Relaxed surfaces of TeZr2Si3In2 (Pmmn)

Miller indices refer to the conventional cell with roughly a = 3.7 Å, b = 3.7 Å, c = 49.1 Å. A slab's termination, or an adsorbate's site, needn't be the most stable one. Unless it was free, the lattice is the bulk crystal's, which may come from another functional.

A (111) slab (40 In, 60 Si, 20 Te and 40 Zr atoms), relaxed in r2SCAN+rVV10 with the first 64 atoms held:
160
Lattice="5.2034 0 0 2.5848 49.5735 0 0 0 27.8886" pbc="T T F"
Si 2.61 4.898 11.607
Si 5.212 4.889 11.607
Si 2.61 9.371 11.842
Zr 5.212 10.148 11.883
Si 3.903 37.062 11.995
Si 6.504 37.071 11.995
Zr 2.61 14.399 12.107
Te 5.212 15.754 12.178
Si 6.504 41.544 12.23
In 2.61 18.006 12.296
Zr 3.903 42.322 12.271
In 5.212 19.889 12.395
In 2.61 21.804 12.496
Zr 6.504 46.585 12.495
In 5.212 23.682 12.594
Te 3.903 47.949 12.567
Te 3.919 1.352 12.723
In 2.61 25.618 12.696
Zr 1.318 2.715 12.795
In 5.212 27.496 12.795
In 2.61 29.412 12.895
Zr 3.919 6.979 13.019
In 5.212 31.294 12.994
Si 1.318 7.757 13.06
Te 2.61 33.546 13.113
Zr 5.212 34.901 13.184
Si 1.318 12.23 13.295
Si 3.919 12.238 13.296
Zr 2.61 39.152 13.407
Si 5.212 39.929 13.448
Si 2.61 44.411 13.684
Si 5.212 44.402 13.683
Si 2.627 4.753 14.205
Si 5.229 4.762 14.205
Si 5.229 9.235 14.44
Zr 2.627 10.012 14.481
Si 3.919 36.934 14.593
Si 6.521 36.925 14.593
Zr 5.229 14.263 14.705
Te 2.627 15.618 14.776
Si 3.919 41.407 14.829
In 5.229 17.87 14.894
Zr 6.521 42.185 14.869
In 2.627 19.752 14.993
In 5.229 21.668 15.094
Zr 3.919 46.449 15.093
In 2.627 23.546 15.192
Te 6.521 47.812 15.165
Te 1.335 1.215 15.322
In 5.229 25.481 15.294
Zr 3.936 2.579 15.393
In 2.627 27.36 15.393
In 5.229 29.275 15.494
Zr 1.335 6.842 15.617
In 2.627 31.158 15.593
Si 3.936 7.62 15.658
Te 5.229 33.41 15.711
Zr 2.627 34.765 15.782
Si 1.335 12.102 15.894
Si 3.936 12.093 15.893
Zr 5.229 39.016 16.005
Si 2.627 39.793 16.046
Si 2.627 44.265 16.281
Si 5.229 44.275 16.282
Te 3.92 2.455 6.97
Te 2.589 34.461 7.421
Zr 1.317 3.139 7.824
Si 1.257 8.148 7.796
In 2.726 25.872 7.849
In 5.4 27.721 7.884
In 2.864 29.57 7.901
In 5.481 31.501 7.899
Zr 3.88 7.315 7.971
Zr 5.192 35.356 8.155
Si 5.142 40.334 8.186
Si 3.963 12.267 8.322
Si 1.303 12.391 8.332
Zr 2.561 39.507 8.356
Si 2.654 44.427 8.707
Si 5.187 44.551 8.716
Si 5.128 9.769 8.905
Si 2.619 5.119 9.086
Si 5.202 5.127 9.084
Zr 2.533 10.207 9.332
Te 2.596 15.668 9.291
Si 3.817 41.982 9.282
Si 6.497 37.306 9.447
Zr 5.194 14.39 9.522
Si 3.886 37.312 9.452
Zr 6.425 42.383 9.729
Te 6.5 47.827 9.695
In 4.744 18.025 9.81
In 2.139 20.037 9.868
In 4.75 21.916 9.908
In 2.187 23.641 9.915
Zr 3.895 46.578 9.918
Te 1.313 1.435 10.026
In 4.937 25.592 10.146
Zr 3.914 2.881 10.187
In 2.297 27.669 10.397
In 2.484 31.454 10.395
Te 5.175 33.709 10.416
Zr 1.318 7.181 10.469
Si 3.959 8.009 10.464
In 4.991 29.593 10.45
Zr 2.586 35.071 10.538
Si 1.294 12.338 10.771
Si 3.905 12.336 10.77
Si 2.651 40.194 10.846
Zr 5.207 39.355 10.859
Si 2.597 44.506 11.16
Si 5.189 44.507 11.16
Si 2.64 4.658 16.728
Si 5.251 4.657 16.728
Si 2.586 8.97 17.043
Zr 5.234 9.809 17.03
Si 3.944 36.826 17.118
Si 6.536 36.828 17.118
Zr 2.652 14.093 17.35
In 5.45 19.571 17.438
Si 6.482 41.155 17.424
Zr 3.919 41.983 17.419
Te 5.265 15.455 17.473
In 2.754 17.71 17.494
In 2.94 21.495 17.491
In 5.504 23.572 17.743
Zr 6.527 46.283 17.701
Te 3.924 47.729 17.863
Zr 1.343 2.586 17.971
In 3.05 25.523 17.973
In 5.691 27.248 17.981
In 3.098 29.127 18.021
In 5.697 31.139 18.079
Te 3.941 1.337 18.193
Zr 4.016 6.781 18.159
Si 1.351 11.852 18.436
Si 3.944 11.858 18.442
Zr 5.246 34.774 18.367
Si 1.421 7.182 18.607
Te 2.642 33.496 18.598
Zr 2.704 38.956 18.557
Si 2.619 44.045 18.803
Si 5.239 44.037 18.804
Si 5.312 39.395 18.984
Si 5.254 4.613 19.173
Si 2.584 4.737 19.181
Zr 2.676 9.657 19.533
Si 3.934 36.773 19.557
Si 6.477 36.897 19.566
Si 5.298 8.83 19.703
Zr 5.249 13.808 19.734
Zr 6.561 41.849 19.918
In 4.96 17.663 19.99
In 2.373 19.594 19.988
In 5.04 21.443 20.004
In 2.511 23.291 20.04
Si 3.98 41.016 20.093
Zr 3.92 46.025 20.064
Te 2.648 14.703 20.467
Te 6.521 46.709 20.919

A (110) slab (40 In, 60 Si, 20 Te and 40 Zr atoms), relaxed in r2SCAN+rVV10 with the first 64 atoms held:
160
Lattice="5.2034 0 0 0 49.5052 0 0 0 26.7074" pbc="T T F"
Te 3.919 1.49 11.402
Zr 1.318 2.856 11.402
Zr 3.919 7.125 11.402
Si 1.318 7.904 11.402
Si 1.318 12.383 11.402
Si 3.919 12.392 11.402
Si 1.318 37.113 11.402
Si 3.919 37.122 11.402
Si 3.919 41.601 11.402
Zr 1.318 42.38 11.402
Zr 3.919 46.649 11.402
Te 1.318 48.015 11.402
Si 0.025 4.974 12.703
Si 2.627 4.964 12.703
Si 0.025 9.453 12.703
Zr 2.627 10.231 12.703
Zr 0.025 14.488 12.703
Te 2.627 15.844 12.703
In 0.025 18.099 12.703
In 2.627 19.985 12.703
In 0.025 21.903 12.703
In 2.627 23.783 12.703
In 0.025 25.722 12.703
In 2.627 27.602 12.703
In 0.025 29.521 12.703
In 2.627 31.406 12.703
Te 0.025 33.661 12.703
Zr 2.627 35.018 12.703
Zr 0.025 39.275 12.703
Si 2.627 40.053 12.703
Si 0.025 44.541 12.703
Si 2.627 44.532 12.703
Te 1.335 1.49 14.004
Zr 3.936 2.856 14.004
Zr 1.335 7.125 14.004
Si 3.936 7.904 14.004
Si 1.335 12.392 14.004
Si 3.936 12.383 14.004
Si 1.335 37.122 14.004
Si 3.936 37.113 14.004
Si 1.335 41.601 14.004
Zr 3.936 42.38 14.004
Zr 1.335 46.649 14.004
Te 3.936 48.015 14.004
Si 0.042 4.964 15.305
Si 2.644 4.974 15.305
Si 2.644 9.453 15.305
Zr 0.042 10.231 15.305
Zr 2.644 14.488 15.305
Te 0.042 15.844 15.305
In 2.644 18.099 15.305
In 0.042 19.985 15.305
In 2.644 21.903 15.305
In 0.042 23.783 15.305
In 2.644 25.722 15.305
In 0.042 27.602 15.305
In 2.644 29.521 15.305
In 0.042 31.406 15.305
Te 2.644 33.661 15.305
Zr 0.042 35.018 15.305
Zr 2.644 39.275 15.305
Si 0.042 40.053 15.305
Si 0.042 44.532 15.305
Si 2.644 44.541 15.305
Te 2.612 15.215 6.933
Te 0.01 34.29 6.933
In 0.504 23.821 7.105
In 3.105 25.684 7.105
In 3.067 22.048 7.163
In 0.465 27.457 7.163
In 0.391 20.176 7.258
In 2.993 29.33 7.258
Si 5.16 9.319 7.427
Si 2.559 40.186 7.427
In 3.015 18.454 7.457
In 0.413 31.051 7.457
Zr 2.58 10.136 7.638
Zr 5.182 39.369 7.638
Si 0.002 5.076 7.734
Si 2.671 5.201 7.732
Zr 0.011 14.287 7.668
Zr 2.613 35.218 7.668
Si 0.069 44.304 7.732
Si 2.604 44.429 7.734
Si 3.834 7.618 8.437
Si 1.232 41.887 8.437
Te 1.314 1.754 8.56
Te 3.915 47.751 8.56
Zr 3.912 2.99 8.833
Si 1.315 12.28 8.841
Si 3.906 12.272 8.846
Si 1.305 37.233 8.846
Si 3.916 37.225 8.841
Zr 1.31 46.515 8.833
Zr 1.239 7.192 8.862
Zr 3.841 42.313 8.862
In 1.496 22.144 9.898
In 4.089 23.866 9.91
In 1.487 25.639 9.91
In 4.098 27.361 9.898
Te 5.2 15.866 9.982
In 1.462 18.725 10.044
In 4.102 20.408 10.045
In 1.501 29.097 10.045
In 4.064 30.78 10.044
Te 2.598 33.639 9.982
Si 2.668 9.324 10.09
Zr 0.022 10.161 10.146
Zr 2.608 14.439 10.06
Zr 0.006 35.066 10.06
Zr 2.624 39.344 10.146
Si 0.067 40.182 10.09
Si 0.002 5 10.178
Si 2.615 5 10.177
Si 0.014 44.505 10.177
Si 2.604 44.505 10.178
Si 1.339 12.364 16.537
Si 3.958 12.361 16.537
Si 1.357 37.144 16.537
Si 3.94 37.141 16.537
Zr 1.34 2.888 16.617
Zr 3.935 7.191 16.563
Si 1.295 8.018 16.608
Si 3.896 41.487 16.608
Zr 1.333 42.314 16.563
Zr 3.941 46.618 16.617
Te 3.941 1.446 16.696
Te 1.339 48.059 16.696
Si 0.049 5.065 17.844
Si 2.636 5.056 17.844
Si 0.034 44.449 17.844
Si 2.651 44.441 17.844
Zr 2.713 10.159 17.855
Zr 0.037 14.355 17.887
Zr 2.639 35.15 17.887
Zr 0.111 39.346 17.855
In 1.357 18.688 18.046
In 3.959 30.817 18.046
In 3.91 20.333 18.068
In 1.16 22.215 18.062
In 3.72 23.887 18.103
In 1.118 25.618 18.103
In 3.761 27.29 18.062
In 1.308 29.172 18.068
Te 2.623 15.693 18.174
Te 0.021 33.813 18.174
Si 0.12 9.69 18.256
Si 2.722 39.816 18.256
Zr 3.936 3.005 18.996
Si 1.271 12.162 18.971
Si 3.928 12.301 18.974
Si 1.326 37.204 18.974
Si 3.872 37.343 18.971
Zr 1.334 46.5 18.996
Zr 1.37 7.195 19.062
Zr 3.972 42.31 19.062
Si 3.992 8.018 19.282
Si 1.39 41.488 19.282
Te 1.334 2.222 19.782
Te 3.936 47.283 19.782

A (110) slab (40 In, 60 Si, 20 Te and 40 Zr atoms), relaxed in r2SCAN+rVV10 with the first 44 atoms held:
160
Lattice="5.2034 0 0 0 49.5052 0 0 0 28.0082" pbc="T T F"
Te 3.919 1.49 12.703
Zr 1.318 2.856 12.703
Zr 3.919 7.125 12.703
Si 1.318 7.904 12.703
Si 1.318 12.383 12.703
Si 3.919 12.392 12.703
Si 1.318 37.113 12.703
Si 3.919 37.122 12.703
Si 3.919 41.601 12.703
Zr 1.318 42.38 12.703
Zr 3.919 46.649 12.703
Te 1.318 48.015 12.703
Si 0.025 4.974 14.004
Si 2.627 4.964 14.004
Si 0.025 9.453 14.004
Zr 2.627 10.231 14.004
Zr 0.025 14.488 14.004
Te 2.627 15.844 14.004
In 0.025 18.099 14.004
In 2.627 19.985 14.004
In 0.025 21.903 14.004
In 2.627 23.783 14.004
In 0.025 25.722 14.004
In 2.627 27.602 14.004
In 0.025 29.521 14.004
In 2.627 31.406 14.004
Te 0.025 33.661 14.004
Zr 2.627 35.018 14.004
Zr 0.025 39.275 14.004
Si 2.627 40.053 14.004
Si 0.025 44.541 14.004
Si 2.627 44.532 14.004
Te 1.335 1.49 15.305
Zr 3.936 2.856 15.305
Zr 1.335 7.125 15.305
Si 3.936 7.904 15.305
Si 1.335 12.392 15.305
Si 3.936 12.383 15.305
Si 1.335 37.122 15.305
Si 3.936 37.113 15.305
Si 1.335 41.601 15.305
Zr 3.936 42.38 15.305
Zr 1.335 46.649 15.305
Te 3.936 48.015 15.305
Te 3.91 2.253 6.92
Te 1.323 47.28 6.928
Si 1.329 8.048 7.386
Si 3.863 41.508 7.427
Zr 3.893 7.162 7.649
Zr 1.285 42.316 7.645
Zr 1.308 3.01 7.723
Si 3.901 37.304 7.72
Si 1.368 37.402 7.717
Zr 3.924 46.496 7.714
Te 2.605 15.276 8.265
In 0.74 23.816 8.425
In 3.345 25.661 8.431
Te 0.021 33.917 8.364
Si 2.54 39.817 8.445
In 3.296 22.067 8.54
In 0.703 27.403 8.509
Si 5.143 9.467 8.6
In 0.563 20.161 8.597
In 3.138 29.344 8.608
In 3.165 18.469 8.746
Zr 2.612 35.225 8.756
Si 0.001 5.062 8.875
Si 2.616 5.055 8.88
Zr 2.559 10.171 8.902
Zr 5.148 39.387 8.868
Si 0.02 44.447 8.868
Si 2.606 44.44 8.866
Zr 0.006 14.314 8.967
In 0.561 31.006 8.953
Te 1.313 1.444 10.014
Te 3.918 48.053 10.014
Zr 3.915 2.9 10.103
Zr 1.295 7.199 10.13
Si 3.912 7.973 10.135
Si 1.315 12.317 10.146
Si 3.903 12.313 10.142
Si 1.363 41.499 10.104
Zr 3.925 42.316 10.15
Zr 1.316 46.609 10.096
Si 1.313 37.176 10.157
Si 3.906 37.177 10.158
In 1.684 22.051 11.244
In 4.289 23.789 11.218
In 1.679 25.535 11.24
In 4.255 27.308 11.222
Te 5.198 15.873 11.291
Te 2.615 33.656 11.263
Zr 0.013 35.029 11.317
Si 0.024 4.989 11.41
Si 2.61 4.986 11.416
Si 2.612 9.462 11.437
Zr 0.014 10.189 11.411
Zr 2.608 14.457 11.376
In 1.68 18.581 11.389
In 4.313 20.29 11.393
In 1.632 29.047 11.395
In 4.121 30.852 11.417
Zr 2.62 39.299 11.405
Si 0.016 40.07 11.437
Si 0.009 44.514 11.409
Si 2.624 44.52 11.404
Si 0.049 5.002 16.536
Si 2.638 5.005 16.537
Si 0.036 44.504 16.53
Si 2.649 44.504 16.529
Si 2.575 9.303 16.609
Zr 0.023 10.161 16.577
In 1.51 18.636 16.592
In 4.216 20.433 16.615
In 1.673 29.203 16.629
In 4.243 30.902 16.632
Zr 0.021 35.065 16.637
Zr 2.627 39.344 16.559
Si 5.185 40.183 16.618
Zr 2.627 14.455 16.7
Te 2.611 33.651 16.726
Te 0.023 15.824 16.755
In 1.625 22.18 16.778
In 4.247 23.956 16.771
In 1.65 25.707 16.797
In 4.248 27.44 16.773
Si 1.339 12.275 17.838
Si 3.939 12.288 17.847
Zr 1.411 42.312 17.846
Zr 1.343 2.988 17.87
Zr 3.999 7.211 17.871
Si 1.33 37.227 17.859
Si 3.936 37.233 17.861
Zr 3.944 46.514 17.875
Te 1.34 47.749 18.146
Te 3.942 1.752 18.153
Si 1.396 7.622 18.318
Si 4.019 41.887 18.272
Si 0.066 5.105 18.976
Si 2.598 5.172 18.977
In 3.168 18.43 19.044
Zr 2.619 35.223 19.042
Si 5.186 44.304 18.976
Si 2.65 44.427 18.972
Zr 2.678 10.071 19.115
Zr 0.066 39.367 19.068
Zr 0.048 14.231 19.246
In 0.546 31.045 19.269
Si 2.689 40.184 19.278
Si 0.086 9.416 19.361
In 0.529 20.119 19.389
In 3.143 29.33 19.418
In 3.262 22.045 19.492
In 0.659 27.433 19.474
In 0.701 23.81 19.577
In 3.304 25.667 19.586
Te 2.657 15.524 19.681
Te 0.015 34.285 19.761
Si 1.356 12.121 20.264
Si 4.003 12.081 20.272
